Relaxed crystal structures

LiCrS2 (I41/amd), relaxed in r2SCAN:
{"group": "I4_1/amd", "origin": 1, "cell": {"a": 4.902, "c": 10.465}, "sites": [["Cr", "4a", 0, 0, 0], ["Li", "4b", 0, 0, 0.5], ["S", "8e", 0, 0, 0.2281]]}

CdCrS2 (I212121), relaxed in r2SCAN:
{"group": "I2_12_12_1", "cell": {"a": 4.372, "b": 6.301, "c": 12.516}, "sites": [["Cd", "4c", 0, 0.25, 0.134], ["Cr", "4c", 0, 0.25, 0.6189], ["S", "4a", 0.6731, 0, 0.25], ["S", "4b", 0.25, 0.9935, 0]]}

CdZnS2 (I-42d), no spin, relaxed in r2SCAN:
{"group": "I-42d", "cell": {"a": 5.661, "c": 11.115}, "sites": [["Cd", "4a", 0, 0, 0], ["Zn", "4b", 0, 0, 0.5], ["S", "8d", 0.2804, 0.25, 0.125]]}

CrSBr (P42/mmc), relaxed in r2SCAN:
{"group": "P4_2/mmc", "cell": {"a": 7.355, "c": 4.82}, "sites": [["Cr", "4j", 0.2475, 0, 0], ["S", "4l", 0.2133, 0, 0.5], ["Br", "4k", 0.2323, 0.5, 0.5]]}

CrSI (P42/mmc), relaxed in r2SCAN:
{"group": "P4_2/mmc", "cell": {"a": 7.838, "c": 4.815}, "sites": [["Cr", "4j", 0.2345, 0, 0], ["S", "4l", 0.2007, 0, 0.5], ["I", "4k", 0.2295, 0.5, 0.5]]}
